Relaxed point defects in AlIn12P13 (R3)

Each is one defect in a periodic cell, named by the atoms that it adds and removes. Nearby atoms may have rearranged, and its site needn't be the most stable one. Unless it was free, the lattice is the bulk crystal's, which may come from another functional.

One interstitial P atom (Al2In24P27, charge -2, atomic moments summing to 0.5 μB), loosely relaxed in r2SCAN:
53
Lattice="7.4841 4.3209 -6.7793 -7.4841 4.3209 -6.7793 0 8.6419 6.7793" pbc="T T T"
P -0.038 8.662 -11.162
In -2.355 7.991 -10.253
In 1.702 7.005 -10.245
In 0.567 10.979 -10.239
P 1.729 7.001 -7.691
P -2.321 7.967 -7.703
P 0.563 10.992 -7.688
P -5.339 4.952 -7.59
P 5.844 5.863 -7.577
P -0.523 15.108 -7.584
Al 7.474 4.323 -6.769
In 3.448 5.305 -6.808
In -0.582 6.289 -6.837
In -4.638 7.303 -6.825
In 2.317 9.335 -6.824
In -1.757 10.31 -6.842
In 1.163 13.327 -6.816
P 3.446 5.421 -4.252
P -0.612 6.549 -4.305
P -4.554 7.169 -4.27
P 2.171 9.272 -4.284
P -1.597 10.269 -4.305
P 0.992 13.339 -4.262
P -3.012 14.302 -4.253
P -3.419 3.233 -4.243
P 6.363 8.392 -4.231
P 0.531 2.694 -4.093
P 4.924 12.159 -4.097
P -5.376 11.012 -3.985
Al -0.011 8.712 -3.602
In -2.806 5.548 -3.411
In 4.029 7.748 -3.41
In -1.296 12.637 -3.394
In 1.107 4.978 -3.317
In -3.72 9.33 -3.261
In 2.609 11.62 -3.348
P 0.009 8.636 -1.29
P -2.826 5.615 -0.854
P 4.027 7.704 -0.854
P 1.169 4.765 -0.774
P 2.761 11.617 -0.796
P -1.184 12.588 -0.844
P -3.916 9.515 -0.734
In -1.118 3.927 -0.006
In 4.621 10.043 -0.034
In -3.517 11.944 -0.032
In -2.073 7.905 0.124
In 0.495 10.791 0.121
In 1.725 7.086 0.157
P 0.239 8.458 1.78
In -0.426 6.409 3.386
In 2.128 9.308 3.373
In -1.663 10.159 3.379

One interstitial P atom (Al2In24P27, charge -4, atomic moments summing to 0.4 μB), relaxed in r2SCAN:
53
Lattice="7.4841 4.3209 -6.7793 -7.4841 4.3209 -6.7793 0 8.6419 6.7793" pbc="T T T"
P -0.016 8.648 -11.168
In 1.715 6.967 -10.265
In -2.333 7.97 -10.261
In 0.586 10.979 -10.259
P 1.734 6.981 -7.711
P -2.32 7.959 -7.706
P 0.56 10.977 -7.701
P -5.352 4.976 -7.61
P 5.838 5.848 -7.589
P -0.503 15.109 -7.588
In -0.576 6.258 -6.859
In 2.339 9.33 -6.866
Al 7.476 4.326 -6.774
In 3.447 5.276 -6.799
In -4.65 7.317 -6.805
In -1.779 10.314 -6.85
In 1.173 13.31 -6.811
P -3.406 3.198 -4.27
P -0.594 6.501 -4.334
P 2.175 9.228 -4.335
P -1.581 10.226 -4.328
P 0.966 13.299 -4.251
P -3.026 14.302 -4.263
P 3.498 5.447 -4.238
P -4.524 7.16 -4.247
P 6.408 8.423 -4.242
P 0.517 2.82 -4.007
P -5.286 11.047 -3.977
P 4.84 12.07 -3.995
Al 0.004 8.655 -3.653
In -2.781 5.508 -3.423
In 4.075 7.793 -3.419
In -1.349 12.602 -3.411
In 2.55 11.541 -3.303
In 1.178 5.043 -3.228
In -3.722 9.34 -3.212
P 0.027 8.629 -1.386
P -2.808 5.627 -0.87
P 4.014 7.722 -0.862
P -1.216 12.574 -0.863
P 1.189 4.832 -0.693
P -3.894 9.473 -0.675
P 2.703 11.592 -0.747
In 4.63 10.066 -0.053
In -3.553 11.935 -0.068
In -1.108 3.919 -0.023
In 1.683 7.192 0.228
In -2.022 7.911 0.2
In 0.416 10.779 0.182
P 0.078 8.628 1.718
In -0.361 6.488 3.345
In 2.057 9.352 3.316
In -1.644 10.096 3.335

One interstitial Al atom (Al3In24P26, charge +3), relaxed in r2SCAN:
53
Lattice="7.4841 4.3209 -6.7793 -7.4841 4.3209 -6.7793 0 8.6419 6.7793" pbc="T T T"
Al -0.013 8.649 -13.522
P -0.023 8.585 -11.144
In 1.716 6.977 -10.162
In -2.293 7.905 -10.182
In 0.503 10.797 -10.08
P -5.325 4.864 -7.574
P 5.831 5.857 -7.556
P 1.743 6.983 -7.619
P -2.261 7.954 -7.634
P 0.562 10.983 -7.585
P -0.54 15.102 -7.5
In -4.525 7.16 -6.9
In 3.451 5.302 -6.767
In 1.135 13.322 -6.76
In -0.536 6.311 -6.722
In 2.251 9.288 -6.723
In -1.708 10.253 -6.716
P -4.704 7.392 -4.285
P -3.458 3.363 -4.197
P 3.479 5.299 -4.206
P 6.431 8.379 -4.245
P 2.213 9.273 -4.17
P -1.541 10.216 -4.173
P 1.16 13.3 -4.226
P -2.892 14.205 -4.199
P -0.546 6.469 -4.147
In 1.134 4.677 -3.441
In -2.831 5.656 -3.356
In 3.966 7.629 -3.359
Al 0.052 8.643 -3.36
In 2.847 11.615 -3.369
In -3.824 9.662 -3.285
In -1.105 12.6 -3.336
P -0.009 8.686 -0.977
P -2.945 5.681 -0.823
P 4.155 7.677 -0.831
P -4.025 9.622 -0.791
P 2.873 11.632 -0.827
P -1.172 12.652 -0.793
P 1.156 4.661 -0.721
In -1.3 3.924 -0.097
In 1.795 7.15 -0.139
In -2.253 7.977 0.001
In 4.619 10.028 0.043
In 0.564 10.983 -0.004
In -3.458 11.948 0.041
Al 1.142 4.671 1.7
P 1.743 6.863 2.483
P -2.338 8.01 2.535
P 0.543 10.964 2.562
In 2.283 9.343 3.45
In -1.757 10.313 3.446
In -0.662 6.459 3.552

One interstitial In atom (Al2In25P26, charge +3), relaxed in r2SCAN:
53
Lattice="7.4841 4.3209 -6.7793 -7.4841 4.3209 -6.7793 0 8.6419 6.7793" pbc="T T T"
Al -0.001 8.65 -13.547
P -0.009 8.59 -11.173
In 1.724 6.979 -10.19
In -2.281 7.929 -10.216
In 0.504 10.787 -10.083
P 1.744 6.982 -7.651
P -2.251 7.972 -7.674
P -5.313 4.878 -7.589
P 5.84 5.841 -7.593
P 0.568 10.985 -7.591
P -0.538 15.101 -7.506
In -4.503 7.168 -6.921
In 3.459 5.304 -6.811
In -0.542 6.318 -6.771
In 1.137 13.323 -6.771
In 2.25 9.281 -6.745
In -1.709 10.263 -6.74
P 3.471 5.293 -4.255
P -4.614 7.324 -4.262
P -3.447 3.34 -4.221
P -0.553 6.477 -4.202
P 6.31 8.334 -4.21
P 2.184 9.273 -4.194
P -1.55 10.233 -4.199
P 1.161 13.302 -4.242
P -2.879 14.233 -4.223
In 1.12 4.675 -3.553
In -2.785 5.604 -3.359
In 3.887 7.608 -3.36
Al 0.027 8.648 -3.397
In 2.842 11.608 -3.396
In -1.108 12.612 -3.363
In -3.818 9.675 -3.291
P -0.026 8.684 -1.018
P 1.158 4.659 -0.881
P 2.871 11.632 -0.858
P -2.941 5.671 -0.837
P 4.144 7.68 -0.846
P -4.026 9.627 -0.799
P -1.171 12.656 -0.826
In 1.783 7.161 -0.166
In -1.311 3.906 -0.12
In 0.56 10.974 -0.054
In -2.26 7.974 -0.024
In 4.616 10.031 0.02
In -3.451 11.955 0.017
In 1.127 4.67 1.678
P 1.77 6.981 2.509
P -2.347 7.995 2.508
P 0.53 10.962 2.509
In 2.3 9.422 3.446
In -1.752 10.289 3.413
In -0.677 6.459 3.551

One interstitial In atom (Al2In25P26, charge +1), loosely relaxed in r2SCAN:
53
Lattice="7.4841 4.3209 -6.7793 -7.4841 4.3209 -6.7793 0 8.6419 6.7793" pbc="T T T"
Al 0.055 8.615 -13.483
P 0.024 8.634 -11.114
In 1.744 6.98 -10.185
In -2.259 7.958 -10.176
In 0.601 10.936 -10.187
P 5.838 5.661 -7.651
P -5.317 4.969 -7.558
P 1.764 6.945 -7.64
P -2.267 7.957 -7.631
P 0.629 10.952 -7.638
P -0.538 15.074 -7.375
In 3.451 5.241 -6.78
In -4.584 7.289 -6.795
In 2.308 9.257 -6.752
In -0.536 6.316 -6.743
In -1.623 10.231 -6.727
In 1.115 13.257 -6.708
P -3.416 3.329 -4.201
P 3.48 5.291 -4.241
P -0.526 6.441 -4.19
P -4.582 7.325 -4.243
P 6.372 8.314 -4.247
P 2.196 9.233 -4.188
P -1.597 10.202 -4.176
P 1.168 13.269 -4.186
P -2.874 14.252 -4.155
In 4.053 7.634 -3.45
In -4 9.669 -3.471
In 1.149 4.664 -3.432
In -2.838 5.676 -3.395
Al 0.019 8.621 -3.407
In 2.859 11.56 -3.373
In -1.131 12.573 -3.346
P -0.023 8.632 -1.022
P 1.193 4.648 -0.88
P 4.295 7.687 -0.899
P -4.185 9.797 -0.92
P -2.864 5.586 -0.84
P 2.852 11.571 -0.828
P -1.169 12.641 -0.804
In 2 7.102 -0.18
In -2.523 8.133 -0.177
In -1.161 3.644 -0.118
In 0.526 10.919 -0.023
In -3.489 12.045 0.041
In 4.611 10.009 0.103
In -0.562 6.297 0.8
P 1.75 7.022 2.487
P -2.329 7.924 2.496
P 0.561 10.963 2.524
In -1.726 10.236 3.35
In 2.28 9.323 3.444
In -0.543 6.336 3.695

One interstitial In atom (Al2In25P26, charge +2, atomic moments summing to 0.6 μB), relaxed in r2SCAN:
53
Lattice="7.4841 4.3209 -6.7793 -7.4841 4.3209 -6.7793 0 8.6419 6.7793" pbc="T T T"
P 0.007 8.599 -11.174
In 1.74 6.987 -10.197
In -2.272 7.954 -10.222
In 0.519 10.814 -10.1
P 1.749 6.983 -7.655
P -2.257 7.977 -7.675
P -5.305 4.891 -7.578
P 5.85 5.837 -7.604
P 0.562 10.981 -7.596
P -0.547 15.097 -7.512
In -4.515 7.186 -6.891
Al -7.477 4.326 -6.771
In 3.471 5.304 -6.818
In -0.542 6.329 -6.771
In 1.132 13.321 -6.774
In 2.256 9.285 -6.743
In -1.723 10.273 -6.739
P 3.478 5.3 -4.272
P -3.419 3.325 -4.215
P -0.531 6.478 -4.212
P -4.567 7.28 -4.227
P 6.265 8.313 -4.198
P 2.16 9.276 -4.191
P -1.574 10.239 -4.195
P 1.155 13.307 -4.24
P -2.877 14.257 -4.211
In 1.141 4.684 -3.541
In -2.768 5.608 -3.366
In 3.889 7.62 -3.362
Al 0.008 8.65 -3.404
In 2.837 11.605 -3.402
In -1.12 12.62 -3.366
In -3.857 9.676 -3.303
P -0.035 8.68 -1.023
P 1.156 4.652 -0.928
P 2.87 11.628 -0.863
P -2.926 5.642 -0.833
P 4.105 7.676 -0.832
P -4.027 9.624 -0.8
P -1.17 12.659 -0.826
In -1.279 3.898 -0.097
In 1.752 7.135 -0.142
In 0.556 10.967 -0.054
In -2.269 7.956 -0.029
In 4.61 10.021 0.029
In -3.455 11.955 0.023
In 1.14 4.664 1.686
P 1.749 7.036 2.535
P -2.348 7.985 2.508
P 0.548 10.974 2.499
In 2.297 9.412 3.445
In -1.724 10.275 3.4
In -0.672 6.432 3.533

P in place of one In atom (Al2In23P27, charge +2), relaxed in r2SCAN:
52
Lattice="7.4841 4.3209 -6.7793 -7.4841 4.3209 -6.7793 0 8.6419 6.7793" pbc="T T T"
P -0.017 8.647 -11.194
In 1.714 7.053 -10.195
In -2.281 7.964 -10.211
In 0.519 10.941 -10.221
P -2.306 7.962 -7.654
P 0.501 11.011 -7.661
P -0.545 15.108 -7.65
P -5.267 4.864 -7.572
P 5.845 5.888 -7.64
P 1.79 7.06 -7.641
In 3.473 5.307 -6.816
In -4.597 7.22 -6.795
In 1.125 13.313 -6.794
In -0.524 6.386 -6.748
In 2.193 9.393 -6.678
In -1.787 10.281 -6.745
P 3.453 5.297 -4.271
P 1.146 13.356 -4.257
P -0.534 6.439 -4.175
P -4.642 7.307 -4.238
P 6.252 8.308 -4.23
P -1.624 10.229 -4.17
P -2.872 14.268 -4.24
P -3.407 3.385 -4.139
P 2.11 9.249 -4.112
In 2.814 11.615 -3.487
In 1.151 4.665 -3.415
In -2.847 5.762 -3.36
In 3.947 7.615 -3.375
Al -0.093 8.611 -3.356
In -3.94 9.572 -3.374
In -1.14 12.621 -3.383
P 1.156 4.598 -0.867
P 2.886 11.62 -0.928
P 3.98 7.659 -0.825
P -0.247 8.538 -0.848
P -1.127 12.686 -0.831
P -2.861 5.908 -0.707
P -3.818 9.465 -0.724
In -1.129 3.968 0.012
In 1.692 6.905 0.041
P -2.301 7.961 -0.015
In 4.633 9.988 -0.01
In 0.55 10.954 -0.031
In -3.385 11.978 0.091
P -2.301 7.967 2.239
P 0.617 10.954 2.511
P 1.786 6.942 2.588
In -0.547 6.295 3.335
In -1.681 10.308 3.344
In 2.321 9.286 3.425
Al 0.009 8.645 6.75

P in place of one In atom (Al2In23P27, charge +1, atomic moments summing to 0.5 μB), loosely relaxed in r2SCAN:
52
Lattice="7.4841 4.3209 -6.7793 -7.4841 4.3209 -6.7793 0 8.6419 6.7793" pbc="T T T"
P -0.014 8.647 -11.183
In 1.716 7.032 -10.202
In -2.286 7.961 -10.209
In 0.528 10.948 -10.218
P -2.306 7.961 -7.653
P 0.526 11.003 -7.66
P -5.278 4.881 -7.571
P 5.844 5.904 -7.613
P 1.776 7.041 -7.648
P -0.548 15.11 -7.627
In 3.474 5.313 -6.805
In -0.536 6.364 -6.754
In -4.609 7.239 -6.799
In 1.132 13.32 -6.798
In 2.242 9.377 -6.714
In -1.755 10.278 -6.744
P 3.445 5.299 -4.256
P 1.145 13.332 -4.254
P -3.412 3.374 -4.154
P -0.534 6.447 -4.186
P -4.632 7.31 -4.243
P 6.269 8.319 -4.225
P 2.146 9.258 -4.156
P -1.615 10.217 -4.175
P -2.882 14.262 -4.228
In 1.132 4.658 -3.414
In -2.845 5.749 -3.356
In 3.963 7.624 -3.372
Al -0.029 8.623 -3.376
In -3.954 9.591 -3.373
In 2.818 11.605 -3.431
In -1.14 12.61 -3.38
P -0.118 8.58 -0.951
P 1.154 4.623 -0.862
P 2.869 11.627 -0.881
P 4.021 7.656 -0.822
P -3.883 9.485 -0.754
P -1.144 12.668 -0.827
P -2.866 5.863 -0.734
In -1.141 3.993 0.012
In 1.7 6.958 0
P -2.289 7.966 -0.007
In 4.628 9.995 -0.002
In 0.545 10.927 -0.038
In -3.417 11.947 0.069
P -2.354 7.948 2.346
P 0.58 10.95 2.515
P 1.764 6.95 2.562
In -0.574 6.323 3.358
In 2.295 9.286 3.421
In -1.716 10.27 3.369
Al 0.002 8.651 6.759

In in place of one P atom (Al2In25P25, charge -2), loosely relaxed in r2SCAN:
52
Lattice="7.4841 4.3209 -6.7793 -7.4841 4.3209 -6.7793 0 8.6419 6.7793" pbc="T T T"
Al -0.01 8.639 -13.522
P 0.016 8.601 -11.133
In 1.736 6.94 -10.214
In -2.283 7.961 -10.212
In 0.58 10.909 -10.206
P 1.751 6.968 -7.658
P -2.308 7.968 -7.656
P -5.334 4.945 -7.581
P 0.601 10.966 -7.647
P 5.886 5.949 -7.475
P -0.494 15.067 -7.479
In 3.505 5.298 -6.798
In -0.558 6.322 -6.777
In -4.642 7.289 -6.823
In 2.331 9.296 -6.771
In -1.696 10.29 -6.774
In 1.179 13.299 -6.738
P -4.616 7.343 -4.284
P -3.461 3.368 -4.245
P 3.488 5.346 -4.238
P -0.572 6.443 -4.22
P 6.392 8.315 -4.165
P 2.155 9.181 -4.226
P -1.598 10.208 -4.218
P 1.094 13.249 -4.195
P -2.932 14.27 -4.198
In -2.895 5.671 -3.453
Al 0.014 8.614 -3.458
In -3.992 9.676 -3.488
In 1.167 4.74 -3.413
In 4.056 7.678 -3.39
In -1.192 12.602 -3.382
In 2.784 11.51 -3.346
P 0.034 8.675 -1.099
P -4.056 9.641 -0.966
P 1.158 4.699 -0.862
P -2.869 5.593 -0.929
P 4.08 7.675 -0.83
P 2.816 11.613 -0.779
P -1.206 12.64 -0.826
In -2.261 7.976 -0.167
In 1.714 7.054 -0.054
In 4.636 10.024 0.023
In 0.509 10.936 0.025
In -3.527 11.929 -0.004
In -1.129 4.009 0.068
P 1.776 7.012 2.489
In -2.33 7.97 2.492
P 0.55 11.069 2.572
In 2.215 9.336 3.405
In -0.493 6.323 3.503
In -1.728 10.356 3.502

In in place of one P atom (Al2In25P25, charge -1, atomic moments summing to 0.5 μB), loosely relaxed in r2SCAN:
52
Lattice="7.4841 4.3209 -6.7793 -7.4841 4.3209 -6.7793 0 8.6419 6.7793" pbc="T T T"
Al 0.016 8.643 -13.489
P 0.021 8.653 -11.111
In 1.726 6.974 -10.194
In -2.274 7.98 -10.205
In 0.557 10.984 -10.21
P -2.307 7.966 -7.656
P 0.579 10.985 -7.656
P -5.313 4.925 -7.57
P 1.748 6.977 -7.645
P -0.507 15.097 -7.482
P 5.876 5.931 -7.408
In 3.471 5.299 -6.761
In -0.56 6.318 -6.786
In -4.632 7.278 -6.826
In 2.303 9.313 -6.778
In -1.707 10.288 -6.78
In 1.166 13.305 -6.756
P -4.605 7.299 -4.287
P -3.421 3.251 -4.242
P 3.474 5.354 -4.213
P -0.565 6.431 -4.231
P 6.343 8.414 -4.167
P 2.152 9.247 -4.227
P -1.598 10.205 -4.226
P 1.047 13.306 -4.216
P -2.914 14.296 -4.217
In -2.88 5.608 -3.479
Al 0.012 8.616 -3.468
In -3.964 9.62 -3.484
In 1.146 4.709 -3.411
In 4.017 7.706 -3.387
In -1.216 12.598 -3.387
In 2.708 11.603 -3.333
P 0.032 8.654 -1.106
P -2.889 5.559 -0.955
P -4.052 9.612 -0.963
P 1.157 4.676 -0.863
P 4.075 7.677 -0.835
P 2.802 11.623 -0.776
P -1.204 12.633 -0.834
In -2.261 7.919 -0.226
In 1.72 7.035 -0.074
In 4.621 10.023 0.005
In 0.493 10.917 0.003
In -3.505 11.898 -0.013
In -1.132 4.025 0.067
P 1.848 7.005 2.474
In -2.364 7.941 2.45
P 0.564 11.009 2.559
In 2.269 9.325 3.417
In -0.381 6.407 3.523
In -1.654 10.331 3.617

P in place of one Al atom (Al3In48P53, charge +2), relaxed in r2SCAN:
104
Lattice="-7.4841 -12.9628 0 7.4841 -12.9628 0 0 -8.6419 13.5585" pbc="T T T"
P 7.48 -12.962 0.006
In 3.458 -11.995 0.029
In -0.555 -10.949 0.043
In -4.641 -9.964 0.029
In 2.272 -7.96 0.043
In -1.726 -7.007 0.043
In 1.175 -3.959 0.029
In -1.074 -21.938 0.067
In 4.559 -15.884 0.066
In -3.492 -14.026 0.066
P -0.001 -25.921 2.251
P 1.741 -18.942 2.534
P -2.307 -17.958 2.536
P 0.568 -14.943 2.537
P -1.185 -21.903 2.592
P 4.597 -15.996 2.591
P -3.409 -13.944 2.591
P 3.447 -11.944 2.554
P -0.54 -10.825 2.598
P -4.589 -9.969 2.555
P 2.161 -8.012 2.599
P -1.622 -7.08 2.598
P 1.141 -3.999 2.555
In 0.572 -23.561 3.332
In -5.727 -14.636 3.331
In 5.151 -13.642 3.331
In 3.492 -20.589 3.397
In -4.612 -18.651 3.398
In 1.118 -12.602 3.398
In -2.836 -11.6 3.431
In 3.979 -9.611 3.431
Al -0.002 -8.641 3.404
In -1.148 -4.707 3.43
In -0.559 -19.568 3.45
In 2.26 -16.623 3.451
In -1.701 -15.655 3.452
P 0 -8.639 5.795
P 0.559 -23.61 5.881
P 3.447 -20.614 5.94
P -4.611 -18.597 5.942
P -5.764 -14.598 5.879
P 5.203 -13.629 5.88
P 1.164 -12.629 5.941
P -3.422 -22.582 5.975
P -0.56 -19.47 6.009
P 6.302 -17.595 5.974
P 2.175 -16.671 6.01
P -1.615 -15.704 6.01
P -2.878 -11.668 5.975
In 1.722 -10.278 6.737
In -2.284 -9.313 6.736
In 0.556 -6.328 6.738
In -0.563 -28.229 6.806
In 2.276 -25.255 6.808
In -1.718 -24.284 6.808
In 1.12 -21.252 6.754
In -2.876 -20.238 6.826
In 3.997 -18.291 6.825
Al -0.001 -17.283 6.8
In -4.003 -16.264 6.754
In 2.879 -14.324 6.756
In -1.125 -13.316 6.825
P -0.001 -17.281 9.19
P 5.157 -22.285 9.302
P 1.135 -21.269 9.308
P -6.914 -19.247 9.303
P -4.024 -16.267 9.308
P 2.888 -14.301 9.311
P 1.753 -10.311 9.303
P -0.55 -28.112 9.368
P 2.167 -25.305 9.369
P -1.619 -24.356 9.369
P -2.912 -20.303 9.393
P 4.073 -18.291 9.392
P -1.161 -13.248 9.392
In 1.143 -29.859 10.145
In -3.981 -24.947 10.146
In 2.832 -22.964 10.145
In 1.715 -18.928 10.136
In -2.289 -17.944 10.137
In 0.567 -14.969 10.137
Al -0.002 -25.926 10.161
In -1.152 -21.973 10.187
In -5.255 -20.949 10.174
In 5.8 -19.998 10.173
In 4.635 -15.933 10.191
In -3.488 -13.939 10.189
In -0.552 -10.897 10.171
P -0.002 -25.924 12.553
P 1.176 -29.88 12.698
P -2.87 -28.99 12.743
P 4.087 -26.875 12.741
P -4.013 -24.964 12.699
P 2.834 -22.921 12.699
P -1.219 -21.905 12.74
P 1.762 -18.938 12.694
P -2.319 -17.977 12.695
P 0.553 -14.92 12.693
P -5.436 -21.029 12.824
P 5.962 -20.123 12.824
P -0.526 -10.696 12.823
In 1.738 -27.521 13.544
In -2.255 -26.635 13.546
In 0.507 -23.619 13.546
